Relaxed structures from a DFT study of AlMe2Cl adsorbed on bare cubic TaN(100), distorted

They can include metastable forms and reference structures, such as a clean host or a free molecule. Learned potentials proposed many of the starting structures, and made any amorphous part.

A slab (1 Al, 2 C, 1 Cl, 6 H, 48 N and 48 Ta atoms), relaxed in r2SCAN+rVV10 with the first 32 atoms held:
106
Lattice="12.4087 0 0 0 12.4087 0 0 0 26" pbc="T T F"
N 0 0 5
N 3.102 0 5
N 6.204 0 5
N 9.306 0 5
Ta 1.551 1.551 5
Ta 4.653 1.551 5
Ta 7.755 1.551 5
Ta 10.858 1.551 5
N 0 3.102 5
N 3.102 3.102 5
N 6.204 3.102 5
N 9.306 3.102 5
Ta 1.551 4.653 5
Ta 4.653 4.653 5
Ta 7.755 4.653 5
Ta 10.858 4.653 5
N 0 6.204 5
N 3.102 6.204 5
N 6.204 6.204 5
N 9.306 6.204 5
Ta 1.551 7.755 5
Ta 4.653 7.755 5
Ta 7.755 7.755 5
Ta 10.858 7.755 5
N 0 9.306 5
N 3.102 9.306 5
N 6.204 9.306 5
N 9.306 9.306 5
Ta 1.551 10.858 5
Ta 4.653 10.858 5
Ta 7.755 10.858 5
Ta 10.858 10.858 5
Ta 9.171 0.005 7.111
N 4.611 1.365 7.103
N 10.861 1.378 7.142
N 1.59 1.736 7.098
N 7.761 1.72 7.148
Ta 9.448 3.09 7.111
N 1.594 4.46 7.098
N 7.764 4.484 7.138
N 4.6 4.835 7.104
N 10.844 4.821 7.145
Ta 9.164 6.205 7.116
N 4.601 7.571 7.096
N 10.847 7.584 7.145
N 1.595 7.946 7.1
N 7.764 7.923 7.139
Ta 9.452 9.312 7.109
N 1.595 10.67 7.098
N 7.767 10.692 7.145
N 4.611 11.044 7.103
N 10.855 11.029 7.143
Ta 2.89 0 7.159
Ta 6.294 0.001 7.236
Ta 3.322 3.098 7.161
Ta 6.047 3.112 7.21
Ta 12.319 3.101 7.233
Ta 0.147 6.203 7.195
Ta 2.889 6.202 7.172
Ta 6.251 6.205 7.243
Ta 3.324 9.31 7.16
Ta 6.05 9.298 7.205
Ta 12.322 9.305 7.232
Ta 0.154 12.407 7.201
Ta 7.631 1.437 9.246
Ta 4.78 1.454 9.223
Ta 1.425 1.61 9.217
Ta 10.973 1.661 9.237
Ta 10.974 4.542 9.239
Ta 1.414 4.587 9.214
Ta 7.65 4.76 9.229
Ta 7.644 7.646 9.235
Ta 1.425 7.822 9.219
Ta 10.979 7.866 9.24
Ta 10.98 10.744 9.237
Ta 1.43 10.791 9.218
Ta 4.781 10.945 9.222
Ta 7.634 10.978 9.244
N 3.116 3.095 9.308
N 9.307 3.105 9.345
Ta 4.782 4.748 9.323
N 3.04 6.196 9.344
Ta 4.765 7.681 9.309
N 3.123 9.31 9.312
N 9.313 9.303 9.341
N 9.304 0.002 9.354
N 9.313 6.205 9.351
N 3.067 12.407 9.372
N 6.253 3.088 9.536
N 6.264 9.322 9.518
N 12.365 6.204 9.551
N 12.369 12.406 9.558
N 6.192 -0.001 9.934
N 0.026 3.096 9.889
N 0.029 9.308 9.895
N 6.355 6.21 10.169
H 3.795 3.915 11.243
C 4.503 4.437 11.9
Al 5.747 6.015 11.921
Cl 4.44 7.867 11.887
H 5.096 3.639 12.359
H 3.83 4.842 12.671
H 7.634 5.156 13.415
C 6.948 6.01 13.448
H 7.562 6.914 13.482
H 6.411 5.95 14.399

A slab (1 Al, 2 C, 1 Cl, 6 H, 48 N and 48 Ta atoms), relaxed in r2SCAN+rVV10 with the first 32 atoms held:
106
Lattice="12.4087 0 0 0 12.4087 0 0 0 26" pbc="T T F"
N 0 0 5
N 3.102 0 5
N 6.204 0 5
N 9.306 0 5
Ta 1.551 1.551 5
Ta 4.653 1.551 5
Ta 7.755 1.551 5
Ta 10.858 1.551 5
N 0 3.102 5
N 3.102 3.102 5
N 6.204 3.102 5
N 9.306 3.102 5
Ta 1.551 4.653 5
Ta 4.653 4.653 5
Ta 7.755 4.653 5
Ta 10.858 4.653 5
N 0 6.204 5
N 3.102 6.204 5
N 6.204 6.204 5
N 9.306 6.204 5
Ta 1.551 7.755 5
Ta 4.653 7.755 5
Ta 7.755 7.755 5
Ta 10.858 7.755 5
N 0 9.306 5
N 3.102 9.306 5
N 6.204 9.306 5
N 9.306 9.306 5
Ta 1.551 10.858 5
Ta 4.653 10.858 5
Ta 7.755 10.858 5
Ta 10.858 10.858 5
Ta 9.173 0.026 7.113
N 4.62 1.361 7.105
N 10.874 1.374 7.144
N 1.587 1.731 7.099
Ta 9.457 3.08 7.109
N 1.603 4.458 7.108
N 7.782 4.491 7.132
N 4.585 4.831 7.096
N 10.838 4.821 7.143
Ta 9.158 6.227 7.125
N 4.604 7.572 7.109
N 10.863 7.579 7.141
N 1.591 7.946 7.094
N 7.743 7.922 7.147
Ta 9.445 9.289 7.108
N 1.597 10.669 7.098
N 7.776 10.7 7.134
N 4.613 11.044 7.1
N 10.839 11.023 7.147
Ta 6.298 0.012 7.233
N 7.757 1.734 7.15
Ta 3.312 3.077 7.151
Ta 6.062 3.11 7.188
Ta 12.321 3.104 7.233
Ta 0.149 6.196 7.197
Ta 2.887 6.208 7.171
Ta 6.271 6.224 7.241
Ta 3.322 9.307 7.16
Ta 6.048 9.294 7.208
Ta 12.319 9.309 7.23
Ta 0.153 12.401 7.206
Ta 2.897 12.407 7.16
Ta 7.63 1.446 9.247
Ta 4.773 1.482 9.225
Ta 1.438 1.61 9.217
Ta 10.978 1.662 9.239
Ta 10.98 4.541 9.239
Ta 1.432 4.58 9.225
Ta 4.763 4.728 9.213
Ta 7.639 4.751 9.227
Ta 1.427 7.816 9.213
Ta 10.985 7.866 9.235
Ta 10.982 10.744 9.24
Ta 1.427 10.796 9.217
Ta 4.773 10.98 9.216
Ta 7.628 10.991 9.235
N 3.14 3.115 9.348
N 9.31 3.104 9.342
N 9.316 6.187 9.33
Ta 7.65 7.649 9.323
Ta 4.794 7.655 9.324
N 3.123 9.315 9.307
N 9.315 9.307 9.314
N 3.061 0.006 9.385
N 9.302 0.003 9.354
N 3.061 6.194 9.374
N 6.235 3.096 9.549
N 6.228 9.348 9.482
N 12.369 -0.001 9.56
N 12.371 6.198 9.554
N 6.188 0.012 9.93
N 0.03 3.095 9.892
N 0.035 9.306 9.89
N 6.214 6.041 10.165
H 3.958 8.618 11.245
Al 6.023 6.625 11.922
C 4.459 7.889 11.896
Cl 7.916 7.872 11.915
H 3.646 7.298 12.333
H 4.855 8.544 12.687
H 5.104 4.72 13.352
C 5.966 5.391 13.421
H 6.86 4.761 13.457
H 5.894 5.904 14.385

A slab (1 Al, 2 C, 1 Cl, 6 H, 48 N and 48 Ta atoms), relaxed in r2SCAN+rVV10 with the first 32 atoms held:
106
Lattice="12.4087 0 0 0 12.4087 0 0 0 26" pbc="T T F"
N 0 0 5
N 3.102 0 5
N 6.204 0 5
N 9.306 0 5
Ta 1.551 1.551 5
Ta 4.653 1.551 5
Ta 7.755 1.551 5
Ta 10.858 1.551 5
N 0 3.102 5
N 3.102 3.102 5
N 6.204 3.102 5
N 9.306 3.102 5
Ta 1.551 4.653 5
Ta 4.653 4.653 5
Ta 7.755 4.653 5
Ta 10.858 4.653 5
N 0 6.204 5
N 3.102 6.204 5
N 6.204 6.204 5
N 9.306 6.204 5
Ta 1.551 7.755 5
Ta 4.653 7.755 5
Ta 7.755 7.755 5
Ta 10.858 7.755 5
N 0 9.306 5
N 3.102 9.306 5
N 6.204 9.306 5
N 9.306 9.306 5
Ta 1.551 10.858 5
Ta 4.653 10.858 5
Ta 7.755 10.858 5
Ta 10.858 10.858 5
Ta 9.166 0.018 7.107
N 4.609 1.36 7.097
N 1.597 1.734 7.098
N 7.749 1.728 7.14
Ta 9.454 3.077 7.128
N 1.621 4.474 7.098
N 7.78 4.489 7.144
N 4.6 4.847 7.108
N 10.829 4.814 7.13
Ta 9.16 6.234 7.111
N 4.62 7.575 7.1
N 1.581 7.945 7.106
N 7.727 7.931 7.142
Ta 9.434 9.268 7.113
N 1.59 10.667 7.1
N 7.776 10.691 7.147
N 4.599 11.047 7.098
N 10.828 11.006 7.133
Ta 0.147 0.008 7.214
N 10.867 1.384 7.156
Ta 3.32 3.1 7.164
Ta 6.056 3.111 7.195
Ta 12.343 3.08 7.24
Ta 0.147 6.193 7.187
Ta 2.892 6.23 7.153
Ta 6.29 6.201 7.235
N 10.865 7.57 7.151
Ta 3.307 9.306 7.161
Ta 6.047 9.316 7.203
Ta 12.315 9.293 7.236
Ta 2.876 12.405 7.16
Ta 6.289 12.406 7.226
Ta 7.616 1.437 9.234
Ta 4.77 1.481 9.215
Ta 1.44 4.567 9.218
Ta 10.976 4.564 9.221
Ta 4.776 4.729 9.224
Ta 7.635 4.766 9.241
Ta 7.638 7.644 9.238
Ta 4.769 7.691 9.219
Ta 1.432 7.826 9.226
Ta 10.984 7.854 9.247
Ta 10.979 10.71 9.234
Ta 1.429 10.758 9.218
Ta 4.769 10.926 9.217
Ta 7.618 10.969 9.24
Ta 1.433 1.627 9.309
Ta 10.985 1.672 9.336
N 9.303 3.111 9.342
N 3.066 6.19 9.346
N 9.306 6.2 9.346
N 3.074 12.402 9.315
N 9.284 12.403 9.312
N 3.145 3.116 9.353
N 3.138 9.303 9.379
N 9.304 9.296 9.354
N 6.239 3.108 9.549
N 12.355 12.365 9.489
N 12.385 6.21 9.551
N 6.237 9.306 9.557
N 6.168 -0.001 9.905
N 6.18 6.211 9.899
N 0.02 9.296 9.92
N 0.004 3.263 10.164
H 10.116 0.716 11.273
Cl 1.676 1.39 11.894
C 10.623 1.451 11.913
Al 12.219 2.679 11.923
H 9.818 2.059 12.341
H 11.013 0.805 12.715
C 12.218 3.903 13.432
H 0.694 4.547 13.427
H 11.343 4.561 13.416
H 12.208 3.379 14.392

A slab (1 Al, 2 C, 1 Cl, 6 H, 48 N and 48 Ta atoms), relaxed in r2SCAN+rVV10 with the first 32 atoms held:
106
Lattice="12.4087 0 0 0 12.4087 0 0 0 26" pbc="T T F"
N 0 0 5
N 3.102 0 5
N 6.204 0 5
N 9.306 0 5
Ta 1.551 1.551 5
Ta 4.653 1.551 5
Ta 7.755 1.551 5
Ta 10.858 1.551 5
N 0 3.102 5
N 3.102 3.102 5
N 6.204 3.102 5
N 9.306 3.102 5
Ta 1.551 4.653 5
Ta 4.653 4.653 5
Ta 7.755 4.653 5
Ta 10.858 4.653 5
N 0 6.204 5
N 3.102 6.204 5
N 6.204 6.204 5
N 9.306 6.204 5
Ta 1.551 7.755 5
Ta 4.653 7.755 5
Ta 7.755 7.755 5
Ta 10.858 7.755 5
N 0 9.306 5
N 3.102 9.306 5
N 6.204 9.306 5
N 9.306 9.306 5
Ta 1.551 10.858 5
Ta 4.653 10.858 5
Ta 7.755 10.858 5
Ta 10.858 10.858 5
N 4.612 1.363 7.1
N 10.838 1.387 7.146
N 1.597 1.739 7.098
N 7.777 1.708 7.134
Ta 9.444 3.122 7.108
N 1.591 4.463 7.094
N 7.741 4.486 7.147
N 4.604 4.836 7.109
N 10.865 4.83 7.141
Ta 9.159 6.179 7.125
N 4.585 7.577 7.096
N 10.837 7.588 7.143
N 7.782 7.916 7.132
N 1.604 7.95 7.107
Ta 9.457 9.329 7.109
N 1.586 10.677 7.099
N 4.62 11.047 7.105
N 10.875 11.034 7.144
Ta 9.173 12.381 7.113
Ta 0.153 0.008 7.206
Ta 2.897 0.002 7.16
Ta 3.322 3.101 7.16
Ta 6.048 3.113 7.208
Ta 12.319 3.1 7.23
Ta 0.149 6.213 7.197
Ta 2.887 6.201 7.171
Ta 6.27 6.184 7.241
Ta 3.312 9.331 7.151
Ta 6.061 9.298 7.188
Ta 12.322 9.305 7.232
N 7.756 10.674 7.151
Ta 6.298 12.396 7.233
Ta 4.773 1.428 9.216
Ta 7.627 1.417 9.235
Ta 1.427 1.612 9.217
Ta 10.982 1.664 9.239
Ta 10.985 4.543 9.236
Ta 1.427 4.593 9.213
Ta 4.763 7.68 9.213
Ta 7.638 7.657 9.228
Ta 1.432 7.828 9.225
Ta 10.98 7.867 9.238
Ta 10.978 10.746 9.239
Ta 1.438 10.798 9.218
Ta 4.773 10.926 9.225
Ta 7.63 10.962 9.248
N 3.123 3.093 9.307
N 9.315 3.102 9.314
Ta 4.794 4.753 9.324
Ta 7.651 4.759 9.323
N 9.317 6.221 9.33
N 3.14 9.294 9.348
N 9.311 9.304 9.341
N 3.061 6.214 9.374
N 3.061 12.402 9.385
N 9.302 12.405 9.353
N 6.228 3.06 9.481
N 6.235 9.312 9.549
N 12.368 0 9.56
N 12.371 6.211 9.554
N 0.035 3.103 9.89
N 0.03 9.313 9.892
N 6.188 12.396 9.931
N 6.215 6.367 10.167
H 3.964 3.778 11.245
C 4.458 4.515 11.893
Cl 7.915 4.534 11.915
Al 6.021 5.78 11.922
H 3.642 5.104 12.325
H 4.855 3.866 12.688
C 5.961 7.008 13.427
H 5.087 7.665 13.372
H 6.844 7.652 13.454
H 5.909 6.489 14.389

A slab (1 Al, 2 C, 1 Cl, 6 H, 48 N and 48 Ta atoms), relaxed in rev-vdW-DF2 with the first 32 atoms held:
106
Lattice="12.4534 0 0 0 12.4534 0 0 0 26.0936" pbc="T T F"
N 0 0 5.018
N 3.113 0 5.018
N 6.226 0 5.018
N 9.339 0 5.018
Ta 1.557 1.557 5.018
Ta 4.67 1.557 5.018
Ta 7.783 1.557 5.018
Ta 10.897 1.557 5.018
N 0 3.113 5.018
N 3.113 3.113 5.018
N 6.226 3.113 5.018
N 9.339 3.113 5.018
Ta 1.557 4.67 5.018
Ta 4.67 4.67 5.018
Ta 7.783 4.67 5.018
Ta 10.897 4.67 5.018
N 0 6.226 5.018
N 3.113 6.226 5.018
N 6.226 6.226 5.018
N 9.339 6.226 5.018
Ta 1.557 7.783 5.018
Ta 4.67 7.783 5.018
Ta 7.783 7.783 5.018
Ta 10.897 7.783 5.018
N 0 9.339 5.018
N 3.113 9.339 5.018
N 6.226 9.339 5.018
N 9.339 9.339 5.018
Ta 1.557 10.897 5.018
Ta 4.67 10.897 5.018
Ta 7.783 10.897 5.018
Ta 10.897 10.897 5.018
N 4.653 1.386 7.144
N 4.631 4.831 7.132
N 4.633 7.617 7.123
N 4.651 11.067 7.144
Ta 0.121 -0.001 7.248
Ta 2.949 0.002 7.176
Ta 9.189 0 7.159
N 10.887 1.386 7.153
N 1.573 1.734 7.155
N 7.794 1.729 7.17
Ta 3.3 3.109 7.183
Ta 6.091 3.126 7.248
Ta 9.493 3.108 7.164
Ta 12.341 3.113 7.249
N 1.578 4.486 7.154
N 7.795 4.498 7.161
N 10.879 4.841 7.155
Ta 0.114 6.228 7.247
Ta 2.948 6.225 7.19
Ta 6.274 6.225 7.249
Ta 9.182 6.226 7.168
N 10.879 7.613 7.156
N 1.577 7.969 7.155
N 7.796 7.952 7.162
Ta 3.301 9.342 7.181
Ta 6.091 9.326 7.24
Ta 9.494 9.344 7.163
N 1.578 10.719 7.156
N 7.795 10.724 7.168
N 10.885 11.068 7.152
Ta 6.328 -0.001 7.258
Ta 12.342 9.341 7.25
Ta 1.46 1.5 9.27
Ta 4.765 1.489 9.261
Ta 7.682 1.468 9.284
Ta 10.977 1.584 9.259
N 3.122 3.107 9.337
Ta 10.968 4.641 9.26
Ta 1.44 4.719 9.264
Ta 7.694 4.758 9.269
Ta 1.456 7.733 9.266
Ta 4.753 7.729 9.348
Ta 7.683 7.688 9.274
Ta 10.972 7.814 9.261
N 3.126 9.342 9.342
Ta 1.46 10.946 9.27
Ta 10.979 10.866 9.258
Ta 4.765 10.954 9.261
Ta 7.685 10.991 9.281
N 9.34 0.001 9.438
N 9.341 3.114 9.395
Ta 4.774 4.742 9.364
N 3.061 6.217 9.438
N 9.347 6.228 9.441
N 9.343 9.338 9.39
N 3.086 12.451 9.468
N 6.264 3.099 9.578
N 6.272 9.354 9.555
N 0.033 3.11 9.669
N 12.399 6.228 9.711
N 0.037 9.339 9.67
N 12.407 12.452 9.722
N 6.21 12.451 9.857
N 6.369 6.23 10.173
H 3.802 3.914 11.285
C 4.516 4.453 11.937
Al 5.784 6.028 11.945
Cl 4.472 7.901 11.925
H 5.11 3.655 12.417
H 3.834 4.88 12.699
H 7.677 5.15 13.44
C 7.006 6.025 13.467
H 7.642 6.924 13.472
H 6.471 5.996 14.43

A slab (1 Al, 2 C, 1 Cl, 6 H, 48 N and 48 Ta atoms), relaxed in vdW-DF2 with the first 32 atoms held:
106
Lattice="12.7711 0 0 0 12.7711 0 0 0 26.7592" pbc="T T F"
N 0 0 5.146
N 3.193 0 5.146
N 6.385 0 5.146
N 9.578 0 5.146
Ta 1.596 1.596 5.146
Ta 4.789 1.596 5.146
Ta 7.981 1.596 5.146
Ta 11.175 1.596 5.146
N 0 3.193 5.146
N 3.193 3.193 5.146
N 6.385 3.193 5.146
N 9.578 3.193 5.146
Ta 1.596 4.789 5.146
Ta 4.789 4.789 5.146
Ta 7.981 4.789 5.146
Ta 11.175 4.789 5.146
N 0 6.385 5.146
N 3.193 6.385 5.146
N 6.385 6.385 5.146
N 9.578 6.385 5.146
Ta 1.596 7.981 5.146
Ta 4.789 7.981 5.146
Ta 7.981 7.981 5.146
Ta 11.175 7.981 5.146
N 0 9.578 5.146
N 3.193 9.578 5.146
N 6.385 9.578 5.146
N 9.578 9.578 5.146
Ta 1.596 11.175 5.146
Ta 4.789 11.175 5.146
Ta 7.981 11.175 5.146
Ta 11.175 11.175 5.146
Ta 9.514 0.142 7.334
N 4.741 1.428 7.332
N 1.644 1.761 7.328
Ta 9.652 3.045 7.33
N 1.657 4.583 7.323
N 8.035 4.686 7.347
N 4.722 5 7.322
Ta 9.5 6.511 7.328
N 4.733 7.807 7.312
N 1.642 8.149 7.324
Ta 9.663 9.468 7.324
N 1.661 10.964 7.322
N 4.734 11.372 7.325
N 11.286 1.436 7.37
N 7.884 1.756 7.387
Ta 3.432 3.198 7.378
Ta 6.198 3.227 7.418
N 11.113 4.881 7.354
Ta 0.176 6.352 7.405
Ta 2.946 6.371 7.388
N 11.255 7.818 7.383
N 7.904 8.149 7.403
Ta 3.439 9.588 7.382
Ta 6.201 9.597 7.425
N 8.036 11.089 7.357
N 11.127 11.285 7.353
Ta 0.192 12.736 7.407
Ta 2.956 12.755 7.379
Ta 6.436 0.019 7.515
Ta 12.724 3.182 7.508
Ta 6.409 6.42 7.51
Ta 12.717 9.564 7.504
Ta 1.444 1.694 9.549
Ta 11.31 4.631 9.541
Ta 1.432 4.663 9.545
Ta 7.855 4.936 9.514
Ta 1.43 8.076 9.545
Ta 1.445 11.045 9.545
Ta 11.321 11.024 9.539
Ta 4.956 11.318 9.548
Ta 7.852 11.339 9.544
N 3.187 0.002 9.591
N 9.564 0.013 9.607
Ta 4.937 1.493 9.552
Ta 7.84 1.47 9.577
Ta 11.306 1.725 9.56
N 3.193 3.194 9.567
N 9.595 3.2 9.597
Ta 4.936 4.918 9.553
N 3.156 6.379 9.573
N 9.547 6.397 9.596
Ta 4.899 7.91 9.627
Ta 7.82 7.851 9.566
Ta 11.307 8.122 9.57
N 3.186 9.566 9.556
N 9.61 9.587 9.591
N 6.432 3.202 9.791
N 12.718 6.365 9.786
N 6.455 9.621 9.783
N 12.739 12.755 9.793
N 6.377 0.017 10.303
N 0.01 3.178 10.285
N 0.014 9.572 10.29
N 6.496 6.346 10.538
H 4.125 4.317 11.818
Cl 4.585 8.103 12.248
Al 6.022 6.243 12.398
C 4.814 4.656 12.609
H 5.393 3.77 12.893
H 4.138 4.893 13.441
H 7.933 7.538 13.555
H 8.178 5.802 13.736
C 7.417 6.59 13.741
H 7.011 6.639 14.757

A slab (48 N and 48 Ta atoms), relaxed in rev-vdW-DF2 with the first 32 atoms held:
96
Lattice="12.4534 0 0 0 12.4534 0 0 0 26.0936" pbc="T T F"
N 0 0 5.018
N 3.113 0 5.018
N 6.226 0 5.018
N 9.339 0 5.018
Ta 1.557 1.557 5.018
Ta 4.67 1.557 5.018
Ta 7.783 1.557 5.018
Ta 10.897 1.557 5.018
N 0 3.113 5.018
N 3.113 3.113 5.018
N 6.226 3.113 5.018
N 9.339 3.113 5.018
Ta 1.557 4.67 5.018
Ta 4.67 4.67 5.018
Ta 7.783 4.67 5.018
Ta 10.897 4.67 5.018
N 0 6.226 5.018
N 3.113 6.226 5.018
N 6.226 6.226 5.018
N 9.339 6.226 5.018
Ta 1.557 7.783 5.018
Ta 4.67 7.783 5.018
Ta 7.783 7.783 5.018
Ta 10.897 7.783 5.018
N 0 9.339 5.018
N 3.113 9.339 5.018
N 6.226 9.339 5.018
N 9.339 9.339 5.018
Ta 1.557 10.897 5.018
Ta 4.67 10.897 5.018
Ta 7.783 10.897 5.018
Ta 10.897 10.897 5.018
Ta 0.127 0 7.244
Ta 2.935 0 7.174
Ta 9.189 0 7.163
N 4.648 1.376 7.152
N 10.886 1.385 7.163
N 1.578 1.736 7.152
N 7.794 1.728 7.161
Ta 3.29 3.113 7.174
Ta 6.101 3.113 7.246
Ta 9.491 3.113 7.163
N 1.578 4.49 7.151
N 7.795 4.499 7.161
N 10.885 4.842 7.163
N 4.648 4.85 7.152
Ta 0.127 6.226 7.244
Ta 2.935 6.227 7.175
Ta 9.189 6.227 7.163
N 4.648 7.603 7.152
N 10.886 7.612 7.162
N 1.578 7.963 7.151
N 7.793 7.955 7.162
Ta 3.29 9.34 7.174
Ta 6.101 9.34 7.246
Ta 9.491 9.339 7.163
N 1.578 10.717 7.151
N 7.795 10.725 7.161
N 4.648 11.077 7.152
N 10.885 11.068 7.162
Ta 6.335 0 7.259
Ta 12.347 3.113 7.259
Ta 6.334 6.227 7.26
Ta 12.347 9.34 7.259
Ta 7.694 1.491 9.27
Ta 1.473 1.558 9.265
Ta 4.753 1.567 9.265
Ta 10.989 1.628 9.273
Ta 10.99 4.599 9.272
Ta 1.474 4.668 9.264
Ta 4.754 4.661 9.266
Ta 7.694 4.735 9.27
Ta 7.694 7.719 9.27
Ta 1.474 7.785 9.264
Ta 4.753 7.792 9.265
Ta 10.989 7.854 9.272
Ta 10.989 10.825 9.272
Ta 1.473 10.895 9.265
Ta 4.753 10.886 9.265
Ta 7.694 10.962 9.269
N 3.089 0 9.425
N 9.338 0 9.414
N 3.137 3.114 9.436
N 9.342 3.114 9.419
N 3.09 6.227 9.426
N 9.338 6.227 9.414
N 3.137 9.34 9.436
N 9.342 9.34 9.419
N 12.42 0 9.634
N 6.263 3.113 9.647
N 12.421 6.227 9.634
N 6.262 9.34 9.647
N 6.183 0 9.733
N 6.184 6.227 9.736
N 0.041 3.113 9.753
N 0.041 9.34 9.753

A slab (48 N and 48 Ta atoms), relaxed in vdW-DF2 with the first 32 atoms held:
96
Lattice="12.7711 0 0 0 12.7711 0 0 0 26.7592" pbc="T T F"
N 0 0 5.146
N 3.193 0 5.146
N 6.385 0 5.146
N 9.578 0 5.146
Ta 1.596 1.596 5.146
Ta 4.789 1.596 5.146
Ta 7.981 1.596 5.146
Ta 11.175 1.596 5.146
N 0 3.193 5.146
N 3.193 3.193 5.146
N 6.385 3.193 5.146
N 9.578 3.193 5.146
Ta 1.596 4.789 5.146
Ta 4.789 4.789 5.146
Ta 7.981 4.789 5.146
Ta 11.175 4.789 5.146
N 0 6.385 5.146
N 3.193 6.385 5.146
N 6.385 6.385 5.146
N 9.578 6.385 5.146
Ta 1.596 7.981 5.146
Ta 4.789 7.981 5.146
Ta 7.981 7.981 5.146
Ta 11.175 7.981 5.146
N 0 9.578 5.146
N 3.193 9.578 5.146
N 6.385 9.578 5.146
N 9.578 9.578 5.146
Ta 1.596 11.175 5.146
Ta 4.789 11.175 5.146
Ta 7.981 11.175 5.146
Ta 11.175 11.175 5.146
Ta 9.507 0.129 7.333
N 4.739 1.427 7.33
N 1.647 1.765 7.33
Ta 9.651 3.062 7.332
N 1.659 4.582 7.324
N 4.727 4.996 7.323
Ta 9.503 6.51 7.332
N 4.738 7.813 7.33
N 1.647 8.15 7.33
Ta 9.653 9.452 7.331
N 1.659 10.966 7.324
N 4.726 11.38 7.324
N 11.266 1.434 7.387
N 7.891 1.756 7.386
Ta 3.435 3.205 7.378
Ta 6.203 3.223 7.407
N 8.035 4.686 7.353
N 11.122 4.887 7.353
Ta 0.182 6.354 7.406
Ta 2.951 6.372 7.378
N 11.262 7.818 7.388
N 7.894 8.146 7.389
Ta 3.435 9.591 7.378
Ta 6.203 9.609 7.407
N 8.035 11.075 7.353
N 11.123 11.276 7.353
Ta 0.184 12.74 7.406
Ta 2.951 12.758 7.378
Ta 6.435 0.015 7.509
Ta 12.722 3.177 7.509
Ta 6.436 6.402 7.507
Ta 12.72 9.561 7.508
Ta 11.318 4.629 9.541
Ta 1.446 4.658 9.546
Ta 4.939 4.919 9.544
Ta 7.838 4.947 9.541
Ta 4.933 7.882 9.55
Ta 1.453 8.081 9.55
Ta 1.447 11.043 9.545
Ta 11.32 11.016 9.541
Ta 4.94 11.306 9.547
Ta 7.839 11.333 9.541
N 3.183 0.004 9.593
N 9.546 0.002 9.602
Ta 4.933 1.498 9.55
Ta 7.837 1.46 9.574
Ta 1.454 1.695 9.55
Ta 11.321 1.731 9.574
N 3.203 3.189 9.593
N 9.611 3.189 9.6
N 3.184 6.39 9.592
N 9.545 6.388 9.6
Ta 7.836 7.845 9.574
Ta 11.322 8.118 9.575
N 3.202 9.573 9.592
N 9.613 9.575 9.6
N 6.422 3.21 9.789
N 12.735 6.367 9.789
N 6.422 9.596 9.789
N 12.736 12.753 9.79
N 6.367 0.01 10.295
N 0.019 3.183 10.294
N 6.366 6.394 10.294
N 0.019 9.569 10.295
